Relaxed structures: I4/mcm W5Si3(110) on Cmcm Al2TiO5(010)

2 cells of W5Si3(110) on 2 of Al2TiO5(010), with [1-11] along [100]; the film is strained by +4.5% and −0.9% in the plane and −1.0% along its normal. The learned potential PET-MAD placed the film on the substrate, for up to three pairs of terminations. DFT then relaxed up to 6 Å on each side of the interface, with the rest of the substrate held and the rest of the film rigid, and the same atoms of each slab alone.

The interface (32 Al, 80 O, 24 Si, 16 Ti and 40 W atoms), relaxed in r2SCAN+rVV10:
192
Lattice="-7.1802 0 0 -3.5901 -9.6411 0 0 0 46.08" pbc="T T F"
O -7.181 -8.669 7.126
O -3.591 -8.669 7.126
O -7.184 -5.79 7.123
O -3.594 -5.79 7.123
Ti -7.182 -7.228 8.148
Ti -3.592 -7.228 8.148
Al -7.181 -4.385 8.2
Al -3.591 -4.385 8.2
Al -7.18 -0.434 8.203
Al -3.59 -0.434 8.203
O -5.386 -4.122 8.393
O -1.796 -4.122 8.393
O -5.386 -0.69 8.398
O -1.796 -0.69 8.398
O -7.181 -2.407 8.848
O -3.591 -2.407 8.848
O -8.976 -7.229 9.085
O -5.386 -7.229 9.085
O -7.182 -9.024 9.71
O -3.592 -9.024 9.71
O -7.182 -5.436 9.707
O -3.592 -5.436 9.707
Ti -5.386 -2.41 9.668
Ti -1.796 -2.41 9.668
Al -8.977 -8.993 10.079
Al -5.387 -8.993 10.079
Al -8.977 -5.47 10.079
Al -5.387 -5.47 10.079
O -5.386 -3.71 10.94
O -1.796 -3.71 10.94
O -5.387 -1.113 10.942
O -1.797 -1.113 10.942
O -8.976 -8.503 11.814
O -5.386 -8.503 11.814
O -8.976 -5.96 11.813
O -5.386 -5.96 11.813
Al -5.385 -4.28 12.688
Al -1.795 -4.28 12.688
Al -5.385 -0.54 12.688
Al -1.795 -0.54 12.688
Ti -8.975 -7.231 13.104
Ti -5.385 -7.231 13.104
O -7.18 -4.182 13.125
O -3.59 -4.182 13.125
O -7.18 -0.639 13.125
O -3.59 -0.639 13.125
O -5.385 -2.41 13.567
O -1.795 -2.41 13.567
O -7.18 -7.231 13.854
O -3.59 -7.231 13.854
O -8.975 -9.002 14.296
O -5.385 -9.002 14.296
O -8.975 -5.46 14.296
O -5.385 -5.46 14.296
Ti -7.18 -2.41 14.317
Ti -3.59 -2.41 14.317
Al -7.18 -9.101 14.732
Al -3.59 -9.101 14.732
Al -7.18 -5.361 14.732
Al -3.59 -5.361 14.732
O -7.18 -3.693 15.627
O -3.59 -3.693 15.627
O -7.18 -1.127 15.627
O -3.59 -1.127 15.627
O -7.18 -8.514 16.457
O -3.59 -8.514 16.457
O -7.18 -5.948 16.457
O -3.59 -5.948 16.457
Al -7.18 -4.28 17.352
Al -3.59 -4.28 17.352
Al -7.18 -0.54 17.352
Al -3.59 -0.54 17.352
Ti -7.18 -7.231 17.768
Ti -3.59 -7.231 17.768
O -5.385 -4.182 17.789
O -1.795 -4.182 17.789
O -5.385 -0.639 17.789
O -1.795 -0.639 17.789
O -7.18 -2.41 18.23
O -3.59 -2.41 18.23
O -8.975 -7.231 18.518
O -5.385 -7.231 18.518
O -7.18 -9.002 18.959
O -3.59 -9.002 18.959
O -7.18 -5.46 18.959
O -3.59 -5.46 18.959
Ti -5.385 -2.41 18.98
Ti -1.795 -2.41 18.98
Al -8.975 -9.101 19.396
Al -5.385 -9.101 19.396
Al -8.975 -5.361 19.396
Al -5.385 -5.361 19.396
O -5.391 -3.688 20.29
O -1.801 -3.708 20.278
O -5.397 -1.119 20.272
O -1.801 -1.118 20.308
O -5.414 -8.509 21.135
O -8.995 -5.97 21.132
O -5.392 -5.951 21.13
O -8.964 -8.555 21.227
Al -5.406 -4.297 22
Al -1.812 -4.293 21.984
Al -5.407 -0.63 21.962
Al -1.824 -0.497 22.034
O -7.203 -4.218 22.427
O -3.605 -4.184 22.428
Ti -8.981 -7.205 22.469
Ti -5.411 -7.227 22.457
O -7.13 -0.524 22.549
O -3.681 -0.576 22.556
O -1.809 -2.364 22.726
O -5.424 -2.413 22.814
O -3.598 -7.266 23.202
O -7.202 -7.153 23.237
Ti -3.597 -2.41 23.484
O -5.444 -8.963 23.648
O -9.012 -5.447 23.634
Ti -7.238 -2.425 23.554
O -5.379 -5.443 23.663
Al -7.197 -5.391 24.055
Al -3.604 -5.321 24.122
Al -3.654 -9.053 24.162
O -8.957 -8.911 24.264
Al -7.132 -9.168 24.36
O -7.288 -3.724 24.87
O -3.546 -3.659 24.878
O -7.534 -1.164 24.911
O -3.364 -1.259 24.957
W -9.285 -8.651 26.598
Si -2.511 -6.024 26.599
W -3.261 -2.566 26.602
Si -0.48 -0.721 26.568
W -4.536 -7.755 26.689
W -7.311 -4.264 26.771
W -7.327 -6.751 27.312
W -2.836 -0.049 27.53
W -4.766 -4.928 27.571
W -5.467 -1.669 27.595
W -1.159 -2.067 28.729
W -1.866 -4.577 28.8
Si -8.406 -8.936 28.912
Si -5.455 -7.302 28.919
W -3.798 -9.333 28.999
W -2.859 -6.938 28.968
Si -6.496 -3.837 28.993
Si -3.683 -2.731 28.971
W -7.445 -6.635 30.242
W -4.631 -4.945 30.238
W -2.816 -0.019 30.236
W -5.618 -1.688 30.258
Si -2.392 -5.629 31.146
Si -0.714 -1.075 31.135
W -7.453 -3.836 31.242
W -9.238 -8.626 31.283
W -4.608 -7.643 31.269
W -2.819 -2.807 31.255
Si -6.923 -8.136 32.255
Si -6.028 -5.726 32.257
Si -5.128 -3.315 32.255
Si -4.232 -0.906 32.257
W -8.35 -6.214 33.251
W -3.704 -5.239 33.251
W -6.555 -1.393 33.251
W -1.909 -0.418 33.251
Si -3.333 -8.137 33.375
Si -1.538 -3.317 33.375
W -8.3 -8.986 34.262
W -5.548 -7.285 34.263
W -6.504 -4.166 34.262
W -3.753 -2.464 34.263
W -3.785 -9.347 35.575
W -2.883 -6.929 35.577
Si -7.5 -6.54 35.624
Si -4.557 -4.922 35.623
W -1.99 -4.527 35.575
W -1.088 -2.108 35.577
Si -5.705 -1.719 35.624
Si -2.762 -0.102 35.623
W -8.347 -8.969 36.997
W -5.501 -7.306 36.991
W -6.552 -4.149 36.997
W -3.706 -2.485 36.991
Si -3.335 -8.145 37.948
W -8.34 -6.225 37.933
W -3.714 -5.233 37.929
Si -1.54 -3.324 37.948
W -6.545 -1.404 37.933
W -1.919 -0.412 37.929
Si -6.919 -8.139 39.01
Si -6.027 -5.728 39.003
Si -5.124 -3.318 39.01
Si -4.231 -0.908 39.003

The strained slab of I4/mcm W5Si3(110) alone (24 Si and 40 W atoms), relaxed in r2SCAN+rVV10:
64
Lattice="-7.1802 0 0 -3.5901 -9.6411 0 0 0 25.6" pbc="T T F"
Si -2.55 -5.914 6.511
Si -0.712 -1.102 6.513
W -9.408 -8.745 6.779
W -4.639 -7.891 6.775
W -7.636 -4.039 6.795
W -2.812 -2.988 6.793
W -7.495 -6.784 7.543
W -2.947 -0.24 7.545
W -4.776 -5.113 7.571
W -5.66 -1.89 7.571
W -3.904 -9.53 8.941
W -2.948 -7.122 8.943
W -2.013 -4.748 8.933
W -1.246 -2.265 8.931
Si -8.494 -9.2 8.962
Si -5.538 -7.455 8.965
Si -6.609 -4.137 8.963
Si -3.828 -2.868 8.965
W -7.513 -6.78 10.287
W -4.729 -5.089 10.289
W -5.714 -1.922 10.289
W -2.93 -0.233 10.286
Si -2.524 -5.907 11.195
Si -0.739 -1.105 11.194
W -9.326 -8.806 11.29
W -4.707 -7.846 11.293
W -7.533 -4.015 11.277
W -2.908 -2.998 11.279
Si -7.016 -8.326 12.302
Si -6.12 -5.917 12.304
Si -5.22 -3.506 12.302
Si -4.325 -1.096 12.304
W -8.443 -6.404 13.298
W -3.797 -5.429 13.298
W -6.648 -1.584 13.298
W -2.002 -0.609 13.298
Si -3.426 -8.328 13.422
Si -1.631 -3.507 13.422
W -8.392 -9.177 14.309
W -5.64 -7.476 14.31
W -6.597 -4.357 14.309
W -3.845 -2.655 14.31
W -3.877 -9.538 15.622
W -2.975 -7.12 15.624
W -2.082 -4.717 15.622
W -1.18 -2.299 15.624
Si -7.592 -6.73 15.671
Si -4.649 -5.113 15.669
Si -5.797 -1.91 15.671
Si -2.854 -0.292 15.669
W -8.44 -9.16 17.044
W -5.594 -7.496 17.038
W -6.645 -4.339 17.044
W -3.799 -2.676 17.038
Si -3.428 -8.335 17.995
W -8.432 -6.415 17.98
W -3.806 -5.424 17.975
Si -1.633 -3.515 17.995
W -6.637 -1.595 17.98
W -2.011 -0.603 17.975
Si -6.119 -5.919 19.05
Si -4.324 -1.098 19.05
Si -7.012 -8.329 19.056
Si -5.216 -3.509 19.056

The interface (32 Al, 80 O, 24 Si, 16 Ti and 40 W atoms), relaxed in r2SCAN+rVV10:
192
Lattice="-7.1802 0 0 -3.5901 -9.6411 0 0 0 46.08" pbc="T T F"
O -7.184 -5.79 6.948
O -3.594 -5.79 6.948
O -7.181 -8.669 6.951
O -3.591 -8.669 6.951
Ti -7.182 -7.228 7.973
Ti -3.592 -7.228 7.973
Al -7.181 -4.385 8.025
Al -3.591 -4.385 8.025
Al -7.18 -0.434 8.028
Al -3.59 -0.434 8.028
O -5.386 -4.122 8.218
O -1.796 -4.122 8.218
O -5.386 -0.69 8.223
O -1.796 -0.69 8.223
O -7.181 -2.407 8.673
O -3.591 -2.407 8.673
O -8.976 -7.229 8.91
O -5.386 -7.229 8.91
O -7.182 -9.024 9.535
O -3.592 -9.024 9.535
O -7.182 -5.436 9.532
O -3.592 -5.436 9.532
Ti -5.386 -2.41 9.493
Ti -1.796 -2.41 9.493
Al -8.977 -8.993 9.904
Al -5.387 -8.993 9.904
Al -8.977 -5.47 9.904
Al -5.387 -5.47 9.904
O -5.386 -3.71 10.765
O -1.796 -3.71 10.765
O -5.387 -1.113 10.767
O -1.797 -1.113 10.767
O -8.976 -8.503 11.639
O -5.386 -8.503 11.639
O -8.976 -5.96 11.638
O -5.386 -5.96 11.638
Al -5.385 -4.28 12.513
Al -1.795 -4.28 12.513
Al -5.385 -0.54 12.513
Al -1.795 -0.54 12.513
Ti -8.975 -7.231 12.929
Ti -5.385 -7.231 12.929
O -7.18 -4.182 12.95
O -3.59 -4.182 12.95
O -7.18 -0.639 12.95
O -3.59 -0.639 12.95
O -5.385 -2.41 13.392
O -1.795 -2.41 13.392
O -7.18 -7.231 13.679
O -3.59 -7.231 13.679
O -8.975 -9.002 14.121
O -5.385 -9.002 14.121
O -8.975 -5.46 14.121
O -5.385 -5.46 14.121
Ti -7.18 -2.41 14.142
Ti -3.59 -2.41 14.142
Al -7.18 -9.101 14.558
Al -3.59 -9.101 14.558
Al -7.18 -5.361 14.558
Al -3.59 -5.361 14.558
O -7.18 -3.693 15.452
O -3.59 -3.693 15.452
O -7.18 -1.127 15.452
O -3.59 -1.127 15.452
O -7.18 -8.514 16.282
O -3.59 -8.514 16.282
O -7.18 -5.948 16.282
O -3.59 -5.948 16.282
Al -7.18 -4.28 17.177
Al -3.59 -4.28 17.177
Al -7.18 -0.54 17.177
Al -3.59 -0.54 17.177
Ti -7.18 -7.231 17.593
Ti -3.59 -7.231 17.593
O -5.385 -4.182 17.614
O -1.795 -4.182 17.614
O -5.385 -0.639 17.614
O -1.795 -0.639 17.614
O -7.18 -2.41 18.055
O -3.59 -2.41 18.055
O -8.975 -7.231 18.343
O -5.385 -7.231 18.343
O -7.18 -9.002 18.784
O -3.59 -9.002 18.784
O -7.18 -5.46 18.784
O -3.59 -5.46 18.784
Ti -5.385 -2.41 18.805
Ti -1.795 -2.41 18.805
Al -8.975 -9.101 19.221
Al -5.385 -9.101 19.221
Al -8.975 -5.361 19.221
Al -5.385 -5.361 19.221
O -5.385 -3.695 20.117
O -1.778 -3.698 20.105
O -5.411 -1.132 20.114
O -1.775 -1.125 20.115
O -9.026 -8.53 20.978
O -5.331 -8.517 20.965
O -8.967 -5.954 20.964
O -5.396 -5.946 20.956
Al -5.399 -4.265 21.832
Al -1.759 -4.284 21.803
Al -5.436 -0.565 21.832
Al -1.748 -0.549 21.84
O -3.551 -4.202 22.248
O -3.608 -0.614 22.219
Ti -9.008 -7.238 22.29
Ti -5.361 -7.227 22.261
O -7.192 -4.209 22.309
O -7.169 -0.657 22.369
O -1.787 -2.399 22.628
O -5.392 -2.453 22.694
O -7.17 -7.281 22.995
O -3.611 -7.156 23.087
Ti -3.568 -2.458 23.334
O -5.347 -5.358 23.441
O -5.394 -9.01 23.48
O -8.952 -5.518 23.519
Ti -7.213 -2.423 23.499
O -9.012 -8.951 23.555
Al -7.196 -9.111 23.725
Al -3.552 -5.286 23.842
Al -7.158 -5.32 23.913
Al -3.638 -9.065 24.141
O -3.703 -1.072 24.616
O -7.337 -3.723 24.847
O -3.388 -3.674 24.768
O -7.408 -1.151 24.887
Si -6.016 -6.376 25.935
Si -4.117 -1.222 26.242
Si -0.37 -0.979 26.653
W -7.297 -4.326 26.8
W -4.422 -8.013 26.932
Si -2.339 -6.181 26.874
W -2.996 -3.462 26.857
W -9.118 -8.927 27.061
W -4.614 -5.254 27.774
W -5.739 -2.424 27.759
W -2.546 -0.28 27.839
W -7.331 -7.065 27.927
W -1.024 -2.482 28.98
Si -5.324 -7.767 29.243
W -1.931 -4.898 29.166
Si -6.569 -4.578 29.225
Si -3.576 -2.838 29.184
Si -8.223 -9.359 29.26
W -2.811 -7.294 29.252
W -7.169 -0.135 29.267
W -5.532 -2.157 30.549
W -7.334 -6.962 30.578
W -4.552 -5.279 30.551
W -2.687 -0.464 30.565
Si -0.583 -1.46 31.42
Si -2.326 -6.049 31.453
W -9.145 -9.013 31.559
W -4.496 -8.039 31.563
W -7.35 -4.192 31.559
W -2.701 -3.218 31.563
Si -6.821 -8.526 32.551
Si -5.926 -6.117 32.553
Si -5.026 -3.705 32.551
Si -4.131 -1.296 32.553
W -8.249 -6.604 33.547
W -3.602 -5.629 33.547
W -6.453 -1.783 33.547
W -1.807 -0.808 33.547
Si -3.231 -8.527 33.671
Si -1.436 -3.707 33.671
W -8.204 -9.368 34.56
W -5.439 -7.684 34.559
W -6.409 -4.548 34.56
W -3.644 -2.864 34.559
W -2.755 -7.341 35.894
Si -7.389 -6.939 35.888
Si -4.459 -5.303 35.888
W -1.913 -4.895 35.885
W -0.96 -2.521 35.894
Si -5.595 -2.119 35.888
Si -2.664 -0.483 35.888
W -0.118 -0.075 35.885
W -8.267 -9.515 37.314
W -5.376 -7.539 37.319
W -6.472 -4.695 37.314
W -3.581 -2.718 37.319
W -8.255 -6.62 38.148
W -6.461 -1.799 38.148
W -3.601 -5.61 38.153
W -1.806 -0.789 38.153
Si -3.236 -8.545 38.268
Si -1.441 -3.724 38.268
Si -6.829 -8.527 39.145
Si -5.034 -3.707 39.145

The strained slab of I4/mcm W5Si3(110) alone (24 Si and 40 W atoms), relaxed in r2SCAN+rVV10:
64
Lattice="-7.1802 0 0 -3.5901 -9.6411 0 0 0 26.88" pbc="T T F"
Si -5.912 -6.138 6.881
Si -4.117 -1.318 6.881
Si -2.322 -6.14 7.683
Si -0.527 -1.32 7.683
W -9.124 -9.053 7.878
W -4.495 -8.044 7.879
W -7.33 -4.232 7.878
W -2.7 -3.223 7.879
W -7.347 -7.149 8.694
W -4.476 -5.126 8.693
W -5.552 -2.329 8.694
W -2.681 -0.306 8.693
Si -8.271 -9.341 10.122
Si -5.348 -7.758 10.124
W -2.811 -7.314 10.071
W -9.013 -4.963 10.071
Si -6.476 -4.521 10.122
Si -3.553 -2.938 10.124
W -1.015 -2.493 10.071
W -7.218 -0.143 10.071
W -7.313 -6.99 11.434
W -4.511 -5.288 11.434
W -5.518 -2.169 11.434
W -2.716 -0.467 11.434
Si -2.322 -6.138 12.33
Si -0.527 -1.317 12.33
W -9.133 -9.035 12.444
W -4.484 -8.061 12.448
W -7.338 -4.214 12.444
W -2.689 -3.24 12.448
Si -6.809 -8.548 13.436
Si -5.914 -6.139 13.438
Si -5.014 -3.728 13.436
Si -4.119 -1.318 13.438
W -8.236 -6.626 14.431
W -3.59 -5.651 14.432
W -6.441 -1.806 14.431
W -1.795 -0.831 14.432
Si -3.219 -8.55 14.556
Si -1.424 -3.729 14.556
W -8.192 -9.39 15.444
W -5.427 -7.707 15.443
W -6.397 -4.57 15.444
W -3.632 -2.886 15.443
W -2.743 -7.363 16.779
Si -7.378 -6.962 16.773
Si -4.447 -5.325 16.773
W -1.901 -4.918 16.769
W -0.948 -2.543 16.779
Si -5.583 -2.141 16.773
Si -2.652 -0.505 16.773
W -0.106 -0.097 16.769
W -8.255 -9.538 18.199
W -5.364 -7.561 18.203
W -6.46 -4.717 18.199
W -3.569 -2.74 18.203
W -8.243 -6.642 19.033
W -3.589 -5.632 19.037
W -6.449 -1.821 19.033
W -1.794 -0.811 19.037
Si -3.224 -8.567 19.153
Si -1.429 -3.747 19.153
Si -6.817 -8.55 20.029
Si -5.022 -3.729 20.029

The interface (32 Al, 80 O, 24 Si, 16 Ti and 40 W atoms), relaxed in r2SCAN+rVV10:
192
Lattice="-7.1802 0 0 -3.5901 -9.6411 0 0 0 44.8" pbc="T T F"
O -7.181 -8.669 6.582
O -3.591 -8.669 6.582
O -7.184 -5.79 6.579
O -3.594 -5.79 6.579
Ti -7.182 -7.228 7.604
Ti -3.592 -7.228 7.604
Al -7.181 -4.385 7.656
Al -3.591 -4.385 7.656
Al -7.18 -0.434 7.66
Al -3.59 -0.434 7.66
O -5.386 -4.122 7.85
O -1.796 -4.122 7.85
O -5.386 -0.69 7.854
O -1.796 -0.69 7.854
O -7.181 -2.407 8.305
O -3.591 -2.407 8.305
O -8.976 -7.229 8.541
O -5.386 -7.229 8.541
Ti -5.386 -2.41 9.124
Ti -1.796 -2.41 9.124
O -7.182 -9.024 9.166
O -3.592 -9.024 9.166
O -7.182 -5.436 9.163
O -3.592 -5.436 9.163
Al -8.977 -8.993 9.536
Al -5.387 -8.993 9.536
Al -8.977 -5.47 9.535
Al -5.387 -5.47 9.535
O -5.386 -3.71 10.396
O -1.796 -3.71 10.396
O -5.387 -1.113 10.398
O -1.797 -1.113 10.398
O -8.976 -8.503 11.271
O -5.386 -8.503 11.271
O -8.976 -5.96 11.27
O -5.386 -5.96 11.27
Al -5.385 -4.28 12.145
Al -1.795 -4.28 12.145
Al -5.385 -0.54 12.145
Al -1.795 -0.54 12.145
Ti -8.975 -7.231 12.56
Ti -5.385 -7.231 12.56
O -7.18 -4.182 12.581
O -3.59 -4.182 12.581
O -7.18 -0.639 12.581
O -3.59 -0.639 12.581
O -5.385 -2.41 13.023
O -1.795 -2.41 13.023
O -7.18 -7.231 13.31
O -3.59 -7.231 13.31
O -8.975 -9.002 13.752
O -5.385 -9.002 13.752
O -8.975 -5.46 13.752
O -5.385 -5.46 13.752
Ti -7.18 -2.41 13.773
Ti -3.59 -2.41 13.773
Al -7.18 -9.101 14.189
Al -3.59 -9.101 14.189
Al -7.18 -5.361 14.189
Al -3.59 -5.361 14.189
O -7.18 -3.693 15.083
O -3.59 -3.693 15.083
O -7.18 -1.127 15.083
O -3.59 -1.127 15.083
O -7.18 -8.514 15.914
O -3.59 -8.514 15.914
O -7.18 -5.948 15.914
O -3.59 -5.948 15.914
Al -7.18 -4.28 16.808
Al -3.59 -4.28 16.808
Al -7.18 -0.54 16.808
Al -3.59 -0.54 16.808
Ti -7.18 -7.231 17.224
Ti -3.59 -7.231 17.224
O -5.385 -4.182 17.245
O -1.795 -4.182 17.245
O -5.385 -0.639 17.245
O -1.795 -0.639 17.245
O -7.18 -2.41 17.687
O -3.59 -2.41 17.687
O -8.975 -7.231 17.974
O -5.385 -7.231 17.974
O -7.18 -9.002 18.416
O -3.59 -9.002 18.416
O -7.18 -5.46 18.416
O -3.59 -5.46 18.416
Ti -5.385 -2.41 18.437
Ti -1.795 -2.41 18.437
Al -8.975 -9.101 18.852
Al -5.385 -9.101 18.852
Al -8.975 -5.361 18.852
Al -5.385 -5.361 18.852
O -5.378 -3.697 19.738
O -1.81 -3.695 19.741
O -5.369 -1.136 19.76
O -1.81 -1.129 19.752
O -8.959 -8.527 20.581
O -5.408 -8.526 20.605
O -8.993 -5.953 20.565
O -5.37 -5.942 20.61
Al -5.366 -4.264 21.443
Al -1.841 -4.28 21.441
Al -5.335 -0.542 21.494
Al -1.845 -0.549 21.485
Ti -8.977 -7.249 21.879
Ti -5.392 -7.248 21.914
O -7.166 -4.2 21.863
O -3.623 -4.195 21.938
O -7.198 -0.633 21.908
O -3.581 -0.686 21.997
O -1.826 -2.453 22.307
O -5.383 -2.427 22.34
O -7.191 -7.134 22.643
O -3.587 -7.213 22.662
Ti -7.202 -2.425 22.928
O -8.993 -5.432 23.007
O -8.932 -9.011 23.072
O -5.4 -8.969 23.161
O -5.389 -5.479 23.192
Ti -3.606 -2.421 23.183
Al -7.2 -5.375 23.37
Al -3.579 -9.078 23.517
Al -3.584 -5.303 23.505
Al -7.173 -9.062 23.828
O -7.397 -3.81 24.334
O -7.19 -1.172 24.33
O -3.643 -3.755 24.499
O -3.588 -1.135 24.595
Si -9.954 -8.357 25.786
Si -9.011 -6.107 25.77
Si -8.01 -3.717 25.916
Si -7.174 -1.23 26.015
Si -3.527 -0.984 26.395
W -7.512 -7.955 26.646
W -3.299 -4.222 26.62
Si -5.413 -6.051 26.741
W -5.048 -8.865 26.872
W -5.727 -3.155 26.991
W -1.641 -2.102 27.668
W -5.626 -0.302 27.692
W -3.215 -6.858 27.788
W -7.598 -5.292 27.788
W -4.159 -2.416 29.043
Si -4.125 -9.306 29.111
Si -8.386 -7.689 29.075
W -5.836 -7.277 29.102
W -4.938 -4.89 29.107
Si -2.421 -4.401 29.082
Si -6.765 -2.954 29.136
W -3.12 -0.069 29.077
W -3.2 -6.928 30.484
W -7.62 -5.218 30.474
W -1.448 -2.103 30.47
W -5.786 -0.373 30.473
Si -5.412 -6.065 31.331
Si -3.617 -1.245 31.331
W -5.041 -8.962 31.452
W -7.572 -7.988 31.455
W -3.246 -4.142 31.452
W -5.777 -3.168 31.455
Si -9.897 -8.476 32.443
Si -9.002 -6.066 32.445
Si -8.102 -3.655 32.443
Si -7.207 -1.246 32.445
W -4.146 -6.553 33.439
W -6.675 -5.578 33.436
W -2.351 -1.733 33.439
W -4.88 -0.758 33.436
Si -6.307 -8.479 33.544
Si -4.512 -3.658 33.544
W -4.104 -9.321 34.46
W -8.511 -7.631 34.459
W -2.308 -4.5 34.46
W -6.716 -2.811 34.459
W -5.863 -7.288 35.799
Si -3.274 -6.883 35.764
Si -7.548 -5.261 35.759
W -4.957 -4.845 35.796
W -4.068 -2.467 35.799
Si -1.479 -2.063 35.764
Si -5.753 -0.441 35.759
W -3.162 -0.025 35.796
W -4.14 -9.301 37.139
W -8.473 -7.654 37.138
W -2.345 -4.48 37.139
W -6.677 -2.833 37.138
W -4.24 -6.505 37.956
W -6.604 -5.62 37.958
W -2.445 -1.685 37.956
W -4.809 -0.8 37.958
Si -6.309 -8.484 38.208
Si -4.514 -3.663 38.208

The strained slab of I4/mcm W5Si3(110) alone (24 Si and 40 W atoms), relaxed in r2SCAN+rVV10:
64
Lattice="-7.1802 0 0 -3.5901 -9.6411 0 0 0 25.6" pbc="T T F"
Si -9.869 -8.397 6.614
Si -8.972 -5.986 6.606
Si -8.074 -3.576 6.614
Si -7.177 -1.166 6.606
Si -5.382 -5.988 7.545
Si -3.587 -1.167 7.545
W -5.011 -8.907 7.644
W -7.548 -7.886 7.644
W -3.216 -4.086 7.644
W -5.753 -3.066 7.644
W -3.212 -6.819 8.611
W -7.551 -5.153 8.611
W -1.417 -1.998 8.611
W -5.756 -0.333 8.611
W -6.726 -9.617 9.935
Si -4.166 -9.187 9.949
W -5.833 -7.177 9.935
W -4.931 -4.796 9.935
Si -2.371 -4.366 9.949
W -4.038 -2.357 9.935
Si -8.392 -7.608 9.951
Si -6.597 -2.787 9.951
W -3.176 -6.838 11.303
W -7.589 -5.134 11.303
W -1.381 -2.018 11.303
W -5.794 -0.314 11.303
Si -5.383 -5.986 12.18
Si -3.588 -1.166 12.18
W -5.012 -8.883 12.301
W -7.544 -7.909 12.305
W -3.217 -4.063 12.301
W -5.749 -3.089 12.305
Si -9.869 -8.396 13.293
Si -8.973 -5.987 13.295
Si -8.074 -3.576 13.293
Si -7.178 -1.167 13.295
W -4.117 -6.474 14.288
W -6.647 -5.499 14.286
W -2.322 -1.654 14.288
W -4.852 -0.679 14.286
Si -6.279 -8.399 14.394
Si -4.484 -3.579 14.394
W -4.075 -9.242 15.31
W -8.483 -7.552 15.309
W -2.28 -4.421 15.31
W -6.688 -2.732 15.309
W -6.724 -9.587 16.646
W -5.835 -7.209 16.648
Si -3.246 -6.804 16.613
Si -7.519 -5.183 16.608
W -4.929 -4.766 16.646
W -4.04 -2.388 16.648
Si -1.451 -1.984 16.613
Si -5.724 -0.362 16.608
W -4.112 -9.222 17.989
W -8.444 -7.575 17.988
W -2.317 -4.401 17.989
W -6.649 -2.754 17.988
W -4.212 -6.426 18.806
W -6.575 -5.541 18.808
W -2.417 -1.606 18.806
W -4.78 -0.721 18.808
Si -6.28 -8.405 19.057
Si -4.485 -3.584 19.057
